Relaxed crystal structures

Ag8Cd15Al8ReO32 (P1), relaxed in r2SCAN:
{"group": "P1", "cell": {"a": 10.212, "b": 10.304, "c": 11.221, "alpha": 117.54, "beta": 116.03, "gamma": 90.32}, "sites": [["Ag", "1a", 0, 0, 0], ["Ag", "1a", 0.0197, -0.0061, 0.512], ["Ag", "1a", 0.0006, 0.4892, -0.0157], ["Ag", "1a", 0.0124, 0.4924, 0.5021], ["Ag", "1a", 0.4963, -0.028, -0.031], ["Ag", "1a", 0.5053, -0.0105, 0.5107], ["Ag", "1a", 0.4942, 0.4905, -0.0201], ["Ag", "1a", 0.5469, 0.5276, 0.5369], ["Re", "1a", 0.1476, 0.4097, 0.2961], ["Cd", "1a", 0.3853, 0.1219, 0.2566], ["Cd", "1a", 0.1362, 0.3665, 0.7532], ["Cd", "1a", 0.3931, 0.1246, 0.7638], ["Cd", "1a", 0.1197, 0.8718, 0.2338], ["Cd", "1a", 0.3785, 0.6125, 0.2425], ["Cd", "1a", 0.1287, 0.8668, 0.7477], ["Cd", "1a", 0.3865, 0.6242, 0.7311], ["Cd", "1a", 0.6261, 0.3594, 0.242], ["Cd", "1a", 0.8816, 0.1199, 0.2399], ["Cd", "1a", 0.6276, 0.366, 0.7467], ["Cd", "1a", 0.8743, 0.1106, 0.7383], ["Cd", "1a", 0.6278, 0.8784, 0.2537], ["Cd", "1a", 0.8389, 0.626, 0.2221], ["Cd", "1a", 0.6139, 0.8587, 0.745], ["Cd", "1a", 0.891, 0.6285, 0.7572], ["Al", "1a", 0.2557, 0.2334, 0.0093], ["Al", "1a", 0.2455, 0.2408, 0.4954], ["Al", "1a", 0.2588, 0.743, -0.0028], ["Al", "1a", 0.231, 0.7344, 0.4667], ["Al", "1a", 0.7703, 0.2589, 0.0071], ["Al", "1a", 0.7594, 0.2476, 0.5013], ["Al", "1a", 0.7518, 0.7496, -0.0045], ["Al", "1a", 0.7537, 0.7419, 0.4966], ["O", "1a", 0.0886, 0.0845, 0.3863], ["O", "1a", 0.2278, 0.3834, 0.1586], ["O", "1a", 0.2605, 0.2719, 0.3563], ["O", "1a", 0.4148, 0.1815, 0.1054], ["O", "1a", 0.0914, 0.0832, 0.8838], ["O", "1a", 0.2132, 0.4072, 0.6151], ["O", "1a", 0.2984, 0.2929, 0.9025], ["O", "1a", 0.4059, 0.2013, 0.6092], ["O", "1a", 0.0567, 0.5814, 0.3412], ["O", "1a", 0.2155, 0.9051, 0.1084], ["O", "1a", 0.2829, 0.782, 0.3609], ["O", "1a", 0.4149, 0.7021, 0.1137], ["O", "1a", 0.101, 0.5859, 0.8908], ["O", "1a", 0.2299, 0.8935, 0.619], ["O", "1a", 0.2903, 0.7721, 0.8678], ["O", "1a", 0.3246, 0.5913, 0.4863], ["O", "1a", 0.5984, 0.0949, 0.3976], ["O", "1a", 0.7015, 0.4017, 0.1059], ["O", "1a", 0.7981, 0.2851, 0.3797], ["O", "1a", 0.9454, 0.2501, 0.1439], ["O", "1a", 0.619, 0.0949, 0.8933], ["O", "1a", 0.7192, 0.4094, 0.6194], ["O", "1a", 0.8086, 0.2962, 0.8861], ["O", "1a", 0.9156, 0.204, 0.6143], ["O", "1a", 0.596, 0.5824, 0.371], ["O", "1a", 0.7119, 0.9079, 0.1165], ["O", "1a", 0.8001, 0.8043, 0.3942], ["O", "1a", 0.9069, 0.7022, 0.1039], ["O", "1a", 0.595, 0.5889, 0.8784], ["O", "1a", 0.7087, 0.8956, 0.6175], ["O", "1a", 0.8047, 0.7994, 0.8887], ["O", "1a", 0.9114, 0.6927, 0.6028]]}

Ag8Cd15Al8RhO32 (I-4), relaxed in r2SCAN:
{"group": "I-4", "cell": {"a": 10.209, "c": 17.539}, "sites": [["Ag", "8g", 0.0001, 0.2515, 0.123], ["Ag", "8g", 0.0007, 0.2551, 0.6324], ["Cd", "2a", 0, 0, 0], ["Cd", "2b", 0, 0, 0.5], ["Cd", "2c", 0, 0.5, 0.25], ["Cd", "4e", 0, 0, 0.2491], ["Cd", "4f", 0, 0.5, 0.0003], ["Cd", "8g", 0.2484, 0.7508, 0.5015], ["Cd", "8g", 0.2494, 0.7495, 0.7492], ["Al", "8g", 0.0001, 0.2484, 0.3747], ["Al", "8g", 0.0027, 0.7497, 0.8754], ["Rh", "2d", 0, 0.5, 0.75], ["O", "8g", 0.0966, 0.3515, 0.8171], ["O", "8g", 0.1001, 0.1499, 0.9316], ["O", "8g", 0.1003, 0.35, 0.3176], ["O", "8g", 0.0998, 0.6511, 0.4326], ["O", "8g", 0.1014, 0.8512, 0.3172], ["O", "8g", 0.1019, 0.1462, 0.4304], ["O", "8g", 0.1018, 0.6499, 0.9337], ["O", "8g", 0.1022, 0.8508, 0.818]]}

AgCd2AlO4 (I-42m), relaxed in r2SCANh:
{"group": "I-42m", "cell": {"a": 5.107, "c": 8.729}, "sites": [["Ag", "2a", 0, 0, 0], ["Cd", "4d", 0, 0.5, 0.25], ["Al", "2b", 0, 0, 0.5], ["O", "8i", 0.2008, 0.2008, 0.3851]]}

Ag8Cd15Al8IrO32 (I-4), relaxed in r2SCAN:
{"group": "I-4", "cell": {"a": 10.496, "c": 16.339}, "sites": [["Ag", "8g", 0.0002, 0.2574, 0.1185], ["Ag", "8g", 0.0033, 0.7482, 0.6264], ["Cd", "2a", 0, 0, 0], ["Cd", "2b", 0, 0, 0.5], ["Cd", "2c", 0, 0.5, 0.25], ["Cd", "4e", 0, 0, 0.2553], ["Cd", "4f", 0, 0.5, 0.5073], ["Cd", "8g", 0.244, 0.7462, 0.249], ["Cd", "8g", 0.2453, 0.7528, 0.0005], ["Al", "8g", 0.0027, 0.25, 0.378], ["Al", "8g", 0.0125, 0.7558, 0.8661], ["Ir", "2d", 0, 0.5, 0.75], ["O", "8g", 0.0659, 0.3303, 0.7842], ["O", "8g", 0.0939, 0.6533, 0.4409], ["O", "8g", 0.0948, 0.1554, 0.9268], ["O", "8g", 0.0987, 0.8467, 0.3192], ["O", "8g", 0.1006, 0.3542, 0.321], ["O", "8g", 0.1043, 0.6495, 0.925], ["O", "8g", 0.1076, 0.1456, 0.4308], ["O", "8g", 0.1143, 0.8643, 0.8171]]}

Ag8Cd15Al8WO32 (I-4), relaxed in r2SCAN:
{"group": "I-4", "cell": {"a": 10.398, "c": 16.921}, "sites": [["Ag", "8g", 0.0033, 0.2478, 0.6183], ["Ag", "8g", 0.0038, 0.2551, 0.1162], ["Cd", "2a", 0, 0, 0], ["Cd", "2b", 0, 0, 0.5], ["Cd", "2c", 0, 0.5, 0.25], ["Cd", "4e", 0, 0, 0.2544], ["Cd", "4f", 0, 0.5, 0.5049], ["Cd", "8g", 0.2397, 0.745, 0.2486], ["Cd", "8g", 0.2456, 0.2461, 0.9962], ["Al", "8g", 0.0016, 0.2504, 0.3773], ["Al", "8g", 0.0152, 0.7561, 0.8685], ["W", "2d", 0, 0.5, 0.75], ["O", "8g", 0.0591, 0.3416, 0.7888], ["O", "8g", 0.0957, 0.1534, 0.9233], ["O", "8g", 0.0957, 0.654, 0.4393], ["O", "8g", 0.099, 0.8469, 0.3184], ["O", "8g", 0.1003, 0.3552, 0.3219], ["O", "8g", 0.1049, 0.6514, 0.928], ["O", "8g", 0.1057, 0.1457, 0.4301], ["O", "8g", 0.1129, 0.8586, 0.8131]]}

Ag8Cd16PtAl7O32 (Cm), relaxed in r2SCAN:
{"group": "Cm", "cell": {"a": 15.103, "b": 14.957, "c": 10.894, "beta": 133.55}, "sites": [["Ag", "2a", 0, 0, 0], ["Ag", "2a", 0.034, 0, 0.5087], ["Ag", "2a", 0.4794, 0, 0.5126], ["Ag", "2a", 0.5155, 0, 0.028], ["Ag", "4b", 0.2709, 0.251, 0.0329], ["Ag", "4b", 0.2797, 0.2289, 0.5494], ["Cd", "4b", 0.0076, 0.1187, 0.7628], ["Cd", "4b", 0.0135, 0.1285, 0.2695], ["Cd", "4b", 0.0279, 0.3737, 0.7902], ["Cd", "4b", 0.0293, 0.3798, 0.3], ["Cd", "4b", 0.254, 0.3824, 0.7483], ["Cd", "4b", 0.2578, 0.1284, 0.2646], ["Cd", "4b", 0.2647, 0.1274, 0.7846], ["Cd", "4b", 0.2702, 0.3784, 0.2932], ["Pt", "2a", 0.7705, 0, 0.5308], ["Al", "2a", 0.2674, 0, 0.0305], ["Al", "2a", 0.2682, 0, 0.532], ["Al", "2a", 0.769, 0, 0.0289], ["Al", "4b", 0.0125, 0.2499, 0.5226], ["Al", "4b", 0.0125, 0.2509, 0.0223], ["O", "2a", 0.224, 0, 0.1453], ["O", "2a", 0.2347, 0, 0.658], ["O", "2a", 0.4256, 0, 0.1409], ["O", "2a", 0.4275, 0, 0.6613], ["O", "2a", 0.649, 0, 0.5554], ["O", "2a", 0.7189, 0, 0.1379], ["O", "2a", 0.9273, 0, 0.15], ["O", "2a", 0.9266, 0, 0.5825], ["O", "4b", 0.1705, 0.2561, 0.1397], ["O", "4b", 0.1706, 0.251, 0.6395], ["O", "4b", 0.2038, 0.1003, 0.9123], ["O", "4b", 0.2052, 0.0973, 0.4058], ["O", "4b", 0.2137, 0.4007, 0.9073], ["O", "4b", 0.2392, 0.3726, 0.4729], ["O", "4b", 0.4494, 0.1515, 0.4013], ["O", "4b", 0.4501, 0.1517, 0.8969], ["O", "4b", 0.4515, 0.3478, 0.3989], ["O", "4b", 0.4539, 0.3526, 0.907], ["O", "4b", 0.4781, 0.243, 0.1476], ["O", "4b", 0.478, 0.2512, 0.6482]]}

Ag8Cd15PdAl8O32 (C2), relaxed in r2SCAN:
{"group": "C2", "cell": {"a": 14.416, "b": 17.375, "c": 10.141, "beta": 134.23}, "sites": [["Ag", "4c", 0.0065, 0, 0.746], ["Ag", "4c", 0.0055, 0.5136, 0.7541], ["Ag", "4c", 0.2431, 0.7656, 0.7322], ["Ag", "4c", 0.2457, 0.2578, 0.7441], ["Cd", "2a", 0, 0.1315, 0], ["Cd", "2a", 0, 0.3835, 0], ["Cd", "2a", 0, 0.6449, 0], ["Cd", "2a", 0, 0.8865, 0], ["Cd", "2b", 0, 0.1311, 0.5], ["Cd", "2b", 0, 0.3833, 0.5], ["Cd", "2b", 0, 0.6346, 0.5], ["Cd", "4c", 0.2421, 0.3776, 0.9875], ["Cd", "4c", 0.2485, 0.6331, 0.497], ["Cd", "4c", 0.2487, 0.885, 0.503], ["Cd", "4c", 0.2495, 0.1366, 0.002], ["Pd", "2b", 0, 0.9075, 0.5], ["Al", "4c", 0.003, 0.257, 0.2507], ["Al", "4c", 0.0034, 0.7637, 0.7473], ["Al", "4c", 0.242, 0.5101, 0.2413], ["Al", "4c", 0.249, 0.0088, 0.2489], ["O", "4c", 0.0877, 0.8263, 0.4458], ["O", "4c", 0.0978, 0.2008, 0.7465], ["O", "4c", 0.0995, 0.311, 0.9549], ["O", "4c", 0.101, 0.3171, 0.4471], ["O", "4c", 0.102, 0.8157, 0.956], ["O", "4c", 0.1028, 0.7037, 0.749], ["O", "4c", 0.1027, 0.7074, 0.2599], ["O", "4c", 0.1037, 0.1991, 0.2513], ["O", "4c", 0.1426, 0.4537, 0.2458], ["O", "4c", 0.1466, 0.5722, 0.049], ["O", "4c", 0.148, 0.0638, 0.0439], ["O", "4c", 0.1477, 0.9532, 0.2522], ["O", "4c", 0.1492, 0.4504, 0.7479], ["O", "4c", 0.1498, 0.5663, 0.5508], ["O", "4c", 0.1509, 0.0636, 0.5518], ["O", "4c", 0.1666, 0.9486, 0.7718]]}

Ag8Cd15PdAl8O32 (I-4), no spin, relaxed in r2SCAN:
{"group": "I-4", "cell": {"a": 10.594, "c": 15.8}, "sites": [["Ag", "8g", -0.0026, 0.2595, 0.1201], ["Ag", "8g", 0.012, 0.7489, 0.6336], ["Cd", "2a", 0, 0, 0], ["Cd", "2b", 0, 0, 0.5], ["Cd", "2c", 0, 0.5, 0.25], ["Cd", "4e", 0, 0, 0.2559], ["Cd", "4f", 0, 0.5, 0.5142], ["Cd", "8g", 0.2452, 0.7501, 0.2516], ["Cd", "8g", 0.246, 0.7556, -0.0042], ["Al", "8g", 0.0071, 0.2509, 0.3794], ["Al", "8g", 0.0122, 0.7563, 0.8635], ["Pd", "2d", 0, 0.5, 0.75], ["O", "8g", 0.0602, 0.3196, 0.7743], ["O", "8g", 0.0891, 0.6509, 0.4422], ["O", "8g", 0.0942, 0.1574, 0.9279], ["O", "8g", 0.0947, 0.8461, 0.3213], ["O", "8g", 0.1034, 0.3531, 0.3192], ["O", "8g", 0.1054, 0.6504, 0.9227], ["O", "8g", 0.1111, 0.1463, 0.4332], ["O", "8g", 0.1167, 0.8682, 0.8199]]}

Ag8Cd15Al8TaO32 (I-4), relaxed in r2SCAN:
{"group": "I-4", "cell": {"a": 10.275, "c": 17.582}, "sites": [["Ag", "8g", 0.0025, 0.2478, 0.1201], ["Ag", "8g", 0.0084, 0.2368, 0.6152], ["Cd", "2a", 0, 0, 0], ["Cd", "2b", 0, 0, 0.5], ["Cd", "2c", 0, 0.5, 0.25], ["Cd", "4e", 0, 0, 0.2484], ["Cd", "4f", 0, 0.5, 0.0047], ["Cd", "8g", 0.2417, 0.7438, 0.247], ["Cd", "8g", 0.2488, 0.7511, 0.0043], ["Al", "8g", 0.0021, 0.7499, 0.3747], ["Al", "8g", 0.0141, 0.7496, 0.8749], ["Ta", "2d", 0, 0.5, 0.75], ["O", "8g", 0.0685, 0.364, 0.8078], ["O", "8g", 0.0952, 0.1553, 0.9272], ["O", "8g", 0.0992, 0.8478, 0.3141], ["O", "8g", 0.0999, 0.1479, 0.4298], ["O", "8g", 0.0995, 0.3552, 0.3216], ["O", "8g", 0.1029, 0.6539, 0.4336], ["O", "8g", 0.1055, 0.6441, 0.932], ["O", "8g", 0.106, 0.8466, 0.8136]]}

Ag8Cd16AuAl7O32 (C2), relaxed in r2SCAN:
{"group": "C2", "cell": {"a": 20.137, "b": 10.18, "c": 10.278, "beta": 119.91}, "sites": [["Ag", "4c", 0.0004, 0, 0.7289], ["Ag", "4c", 0.0043, 0.4995, 0.2278], ["Ag", "4c", 0.2402, 0.7553, 0.2418], ["Ag", "4c", 0.2459, 0.2229, 0.2347], ["Cd", "4c", 0.1022, 0.9747, 0.1041], ["Cd", "4c", 0.118, 0.4923, 0.6217], ["Cd", "4c", 0.1218, 0.7398, 0.8746], ["Cd", "4c", 0.1243, 0.2423, 0.3746], ["Cd", "4c", 0.1263, 0.2424, 0.8776], ["Cd", "4c", 0.1327, 0.7541, 0.3986], ["Cd", "4c", 0.1344, 0.9971, 0.6396], ["Cd", "4c", 0.149, 0.4786, 0.1439], ["Au", "2a", 0, 0.6682, 0], ["Al", "2a", 0, 0.2498, 0], ["Al", "2b", 0, 0.2497, 0.5], ["Al", "2b", 0, 0.7453, 0.5], ["Al", "4c", 0.2458, 0.9895, 0.0055], ["Al", "4c", 0.248, 0.9968, 0.4907], ["O", "4c", 0.0375, 0.8469, 0.9095], ["O", "4c", 0.0503, 0.6413, 0.6579], ["O", "4c", 0.0516, 0.1461, 0.1573], ["O", "4c", 0.0515, 0.3516, 0.4413], ["O", "4c", 0.0617, 0.1505, 0.6545], ["O", "4c", 0.0624, 0.3499, 0.9673], ["O", "4c", 0.0619, 0.85, 0.4731], ["O", "4c", 0.0939, 0.6402, 0.1974], ["O", "4c", 0.1791, 0.0782, 0.0348], ["O", "4c", 0.1845, 0.9072, 0.3296], ["O", "4c", 0.191, 0.3944, 0.8374], ["O", "4c", 0.1913, 0.5902, 0.5503], ["O", "4c", 0.1971, 0.1014, 0.5485], ["O", "4c", 0.1971, 0.8841, 0.8477], ["O", "4c", 0.201, 0.5991, 0.0412], ["O", "4c", 0.2039, 0.3813, 0.3617]]}

Ag8Cd16Al7HfO32 (I-42m), relaxed in r2SCAN:
{"group": "I-42m", "cell": {"a": 10.24, "c": 17.784}, "sites": [["Ag", "4d", 0, 0.5, 0.25], ["Ag", "4e", 0, 0, 0.2483], ["Ag", "8i", 0.2451, 0.2451, 0.0079], ["Cd", "16j", 0.0017, 0.2471, 0.1244], ["Cd", "16j", 0.0016, 0.2597, 0.3691], ["Al", "2a", 0, 0, 0], ["Al", "4c", 0, 0.5, 0], ["Al", "8i", 0.2475, 0.2475, 0.7488], ["Hf", "2b", 0, 0, 0.5], ["O", "8i", 0.1001, 0.1001, 0.943], ["O", "8i", 0.11, 0.11, 0.4363], ["O", "8i", 0.1488, 0.1488, 0.6899], ["O", "8i", 0.1502, 0.1502, 0.1944], ["O", "16j", 0.0995, 0.3999, 0.5576], ["O", "16j", 0.1444, 0.3453, 0.8052]]}
